Relaxed structures: Fm-3m Ar(100) on F-43m GaAs(100)

5 cells of Ar(100) on 4 of GaAs(100), with [031] along [01-1]; the film is strained by −2.4% and −2.4% in the plane and +3.8% along its normal. The learned potential PET-MAD placed the film on the substrate, for up to three pairs of terminations. DFT then relaxed up to 6 Å on each side of the interface, with the rest of the substrate held and the rest of the film rigid, and the same atoms of each slab alone.

The interface (Ar35As32Ga32), relaxed in r2SCAN+rVV10:
99
Lattice="0 7.9899 0 -7.9899 0 0 0 0 53.76" pbc="T T F"
Ga 0.001 -0.001 6.596
Ga -3.994 3.994 6.596
As -3.998 1.708 6.69
As -0.006 2.286 6.69
As -0.003 5.703 6.69
As -4.001 6.281 6.69
Ga -5.996 1.995 8.198
Ga -2.002 1.996 8.197
Ga -5.997 5.991 8.197
Ga -2.001 5.99 8.198
As -5.991 3.991 9.644
As -2 3.992 9.645
As -5.995 7.987 9.645
As -1.996 7.986 9.644
Ga -3.995 0 11.053
Ga 0 0 11.053
Ga -3.995 3.995 11.053
Ga 0 3.995 11.053
As -3.995 1.998 12.465
As 0 1.998 12.465
As -3.995 5.992 12.465
As 0 5.992 12.465
Ga -5.992 1.998 13.878
Ga -1.998 1.998 13.878
Ga -5.992 5.992 13.878
Ga -1.998 5.992 13.878
As -5.992 0 15.29
As -1.998 0 15.29
As -5.992 3.995 15.29
As -1.998 3.995 15.29
Ga -3.995 0 16.703
Ga 0 0 16.703
Ga -3.995 3.995 16.703
Ga 0 3.995 16.703
As -3.995 1.998 18.115
As 0 1.998 18.115
As -3.995 5.992 18.115
As 0 5.992 18.115
Ga -5.992 1.998 19.527
Ga -1.998 1.998 19.527
Ga -5.992 5.992 19.527
Ga -1.998 5.992 19.527
As -5.992 0 20.94
As -1.998 0 20.94
As -5.992 3.995 20.94
As -1.998 3.995 20.94
Ga -3.995 0 22.358
Ga 0 0 22.365
Ga -3.995 3.995 22.364
Ga 0 3.995 22.359
As -3.995 1.994 23.778
As -0.002 2.002 23.78
As -7.988 5.988 23.78
As -3.992 5.996 23.778
Ga -5.992 1.994 25.221
Ga -2 2.002 25.224
Ga -5.988 5.988 25.222
Ga -1.995 5.996 25.224
As -1.687 0.006 26.746
As -5.687 3.988 26.745
As -2.304 4.002 26.749
As -6.293 7.984 26.745
Ga -3.99 -0.001 26.905
Ga 0 3.995 26.897
Ar -3.749 2.015 30.133
Ar -5.288 5.307 30.431
Ar -0.475 3.615 30.545
Ar -2.084 6.773 30.51
Ar -6.955 0.453 30.564
Ar -1.27 1.251 33.229
Ar -6.028 2.848 33.191
Ar -2.865 4.437 33.202
Ar -7.641 6.036 33.238
Ar -4.449 7.652 33.181
Ar -6.84 0.453 35.885
Ar -3.644 2.051 35.885
Ar -0.448 3.649 35.885
Ar -5.242 5.247 35.885
Ar -2.046 6.845 35.885
Ar -1.247 1.252 38.571
Ar -6.041 2.85 38.571
Ar -2.845 4.448 38.571
Ar -7.639 6.046 38.571
Ar -4.443 7.644 38.571
Ar -6.84 0.453 41.257
Ar -3.644 2.051 41.257
Ar -0.448 3.649 41.257
Ar -5.242 5.247 41.257
Ar -2.046 6.845 41.257
Ar -1.258 1.242 44.105
Ar -6.052 2.84 44.105
Ar -2.856 4.438 44.105
Ar -7.65 6.036 44.105
Ar -4.454 7.634 44.105
Ar -6.877 0.425 46.883
Ar -3.681 2.023 46.883
Ar -0.485 3.621 46.883
Ar -5.279 5.219 46.883
Ar -2.083 6.817 46.883

The strained slab of Fm-3m Ar(100) alone (Ar35), relaxed in r2SCAN+rVV10:
35
Lattice="0 7.9899 0 -7.9899 0 0 0 0 30.24" pbc="T T F"
Ar -6.804 0.447 6.827
Ar -3.607 2.035 6.826
Ar -0.414 3.636 6.832
Ar -5.216 5.236 6.828
Ar -2.016 6.83 6.832
Ar -1.182 1.258 9.623
Ar -5.983 2.858 9.624
Ar -2.782 4.451 9.624
Ar -7.573 6.055 9.62
Ar -4.384 7.645 9.623
Ar -6.715 0.498 12.415
Ar -3.519 2.096 12.415
Ar -0.323 3.694 12.415
Ar -5.117 5.292 12.415
Ar -1.921 6.89 12.415
Ar -1.122 1.297 15.101
Ar -5.916 2.895 15.101
Ar -2.72 4.493 15.101
Ar -7.514 6.091 15.101
Ar -4.318 7.689 15.101
Ar -6.715 0.498 17.787
Ar -3.519 2.096 17.787
Ar -0.323 3.694 17.787
Ar -5.117 5.292 17.787
Ar -1.921 6.89 17.787
Ar -1.133 1.287 20.635
Ar -5.926 2.885 20.635
Ar -2.731 4.483 20.635
Ar -7.524 6.081 20.635
Ar -4.329 7.679 20.635
Ar -6.751 0.47 23.414
Ar -3.555 2.068 23.414
Ar -0.359 3.666 23.414
Ar -5.153 5.264 23.414
Ar -1.957 6.862 23.414

The interface (Ar35As32Ga32), relaxed in r2SCAN+rVV10:
99
Lattice="0 7.9899 0 -7.9899 0 0 0 0 57.6" pbc="T T F"
As -3.993 1.977 7.112
As -7.988 5.972 7.112
Ga -5.493 1.994 8.898
Ga -2.501 1.994 8.904
Ga -6.496 5.989 8.904
Ga -1.498 5.989 8.898
As -5.992 3.991 10.225
As -1.999 3.994 10.224
As -5.993 7.989 10.224
As -1.997 7.986 10.225
Ga 0 0.022 11.657
Ga -3.995 4.017 11.657
Ga -0.001 3.974 11.656
Ga -3.996 7.969 11.656
As -3.995 1.998 13.072
As 0 1.998 13.072
As -3.995 5.992 13.072
As 0 5.992 13.072
Ga -5.992 1.998 14.484
Ga -1.998 1.998 14.484
Ga -5.992 5.992 14.484
Ga -1.998 5.992 14.484
As -5.992 0 15.897
As -1.998 0 15.897
As -5.992 3.995 15.897
As -1.998 3.995 15.897
Ga -3.995 0 17.309
Ga 0 0 17.309
Ga -3.995 3.995 17.309
Ga 0 3.995 17.309
As -3.995 1.998 18.722
As 0 1.998 18.722
As -3.995 5.992 18.722
As 0 5.992 18.722
Ga -5.992 1.998 20.134
Ga -1.998 1.998 20.134
Ga -5.992 5.992 20.134
Ga -1.998 5.992 20.134
As -5.992 0 21.547
As -1.998 0 21.547
As -5.992 3.995 21.547
As -1.998 3.995 21.547
Ga -3.995 0 22.959
Ga 0 0 22.959
Ga -3.995 3.995 22.959
Ga 0 3.995 22.959
As -3.966 1.997 24.369
As -0.034 1.997 24.39
As -7.963 5.992 24.367
As -4.024 5.992 24.39
Ga -5.979 1.998 25.734
Ga -1.982 5.992 25.739
Ga -2.026 1.998 25.87
Ga -6.02 5.992 25.861
As -5.936 0.066 27.232
As -5.937 3.93 27.233
As -1.94 4.063 27.244
As -1.941 7.921 27.244
Ga -7.925 0.496 28.583
Ga -7.926 3.497 28.585
Ga -3.94 4.488 28.582
Ga -3.94 7.497 28.583
As -4.609 5.993 30.227
As -0.546 1.995 30.254
Ar -1.288 7.498 33.135
Ar -2.869 2.833 33.162
Ar -7.502 4.344 33.347
Ar -5.963 1.013 33.458
Ar -4.375 5.902 33.92
Ar -0.502 1.888 35.986
Ar -5.299 3.453 36.33
Ar -6.886 6.724 36.321
Ar -3.633 0.322 36.372
Ar -2.015 5.054 36.369
Ar -6.058 1.092 38.996
Ar -2.862 2.69 38.996
Ar -7.655 4.288 38.996
Ar -4.46 5.886 38.996
Ar -1.264 7.484 38.996
Ar -3.661 0.293 41.682
Ar -0.465 1.891 41.682
Ar -5.259 3.489 41.682
Ar -2.062 5.087 41.682
Ar -6.856 6.685 41.682
Ar -6.058 1.092 44.367
Ar -2.862 2.69 44.367
Ar -7.655 4.288 44.367
Ar -4.46 5.886 44.367
Ar -1.264 7.484 44.367
Ar -3.671 0.283 47.215
Ar -0.475 1.881 47.215
Ar -5.269 3.479 47.215
Ar -2.073 5.077 47.215
Ar -6.867 6.675 47.215
Ar -6.094 1.064 49.994
Ar -2.898 2.662 49.994
Ar -7.692 4.26 49.994
Ar -4.496 5.858 49.994
Ar -1.3 7.456 49.994
